Relaxed structures from a DFT study of HfI4 adsorbed on Si0.5Ge0.5(100)-(2×1), with one H on each dimer atom

They can include metastable forms and reference structures, such as a clean host or a free molecule. Learned potentials proposed many of the starting structures, and made any amorphous part.

A slab (Ge28H24HfI4Si28), relaxed in r2SCAN+rVV10 with the first 32 atoms held:
85
Lattice="11.0667 0 0 0 11.0667 0 0 0 32" pbc="T T F"
H 3.598 0.842 5.015
H 9.121 0.841 5.006
H 4.704 1.916 5.021
H 10.257 1.954 5.036
H 0.807 3.582 5.037
H 6.372 3.599 5.017
H 1.93 4.685 5.029
H 7.483 4.721 5.046
H 9.133 6.326 5.044
H 3.584 6.371 5
H 4.724 7.489 5.036
H 10.237 7.505 5.044
H 0.831 9.102 5.049
H 6.342 9.119 5.042
H 1.928 10.234 5.017
H 7.467 10.225 5.018
Ge 2.767 0 5.959
Ge 8.3 0 5.959
Si 0 2.767 5.959
Ge 5.533 2.767 5.959
Ge 2.767 5.533 5.959
Si 8.3 5.533 5.959
Si 0 8.3 5.959
Si 5.533 8.3 5.959
Si 1.383 1.383 7.343
Ge 6.917 1.383 7.343
Si 4.15 4.15 7.343
Ge 9.683 4.15 7.343
Si 1.383 6.917 7.343
Si 6.917 6.917 7.343
Ge 4.15 9.683 7.343
Ge 9.683 9.683 7.343
Si 2.726 2.807 8.672
Si 0.047 5.515 8.704
Ge 5.533 5.533 8.719
Ge 2.753 8.278 8.743
Si 8.261 8.305 8.689
Si 5.554 11.044 8.714
Ge 11.061 0.043 8.76
Ge 8.332 2.741 8.789
Ge 4.123 1.383 9.976
Ge 9.666 6.906 9.992
Si 1.365 4.127 10.129
Si 6.931 4.165 10.062
Si 1.389 9.699 10.056
Si 9.709 1.39 10.231
Ge 4.168 6.922 10.22
Ge 6.916 9.67 10.174
Si 2.766 11.061 11.338
Ge 5.544 2.761 11.364
Si 8.272 5.554 11.358
Ge 11.055 8.323 11.382
Si 0.032 2.757 11.568
Ge 2.73 5.492 11.601
Si 5.546 8.312 11.638
Ge 8.342 11.057 11.662
Si 1.457 1.285 12.807
Ge 9.624 4.23 12.825
Si 4.083 9.783 12.81
Ge 4.221 4.071 12.919
Si 6.983 6.845 12.864
Ge 1.303 6.978 12.935
Si 9.799 9.617 12.948
Ge 6.825 1.435 12.964
Si 4.961 0.462 14.107
Ge 3.242 2.191 14.127
Si 6.041 5.073 14.1
Si 10.55 6.001 14.124
Ge 8.842 7.75 14.118
Ge 2.297 8.872 14.115
Si 0.548 10.59 14.086
Ge 7.771 3.348 14.157
H 5.243 0.03 15.503
H 5.659 5.457 15.486
H 10.865 5.548 15.507
H 2.746 8.545 15.547
H 0.251 11.025 15.479
H 2.813 2.538 15.561
H 8.197 3.069 15.606
H 8.459 8.113 15.594
I 8.198 0.076 16.597
I 0.15 8.037 17.538
Hf 8.71 8.884 17.942
I 6.79 7.014 17.982
I 8.768 9.722 20.471
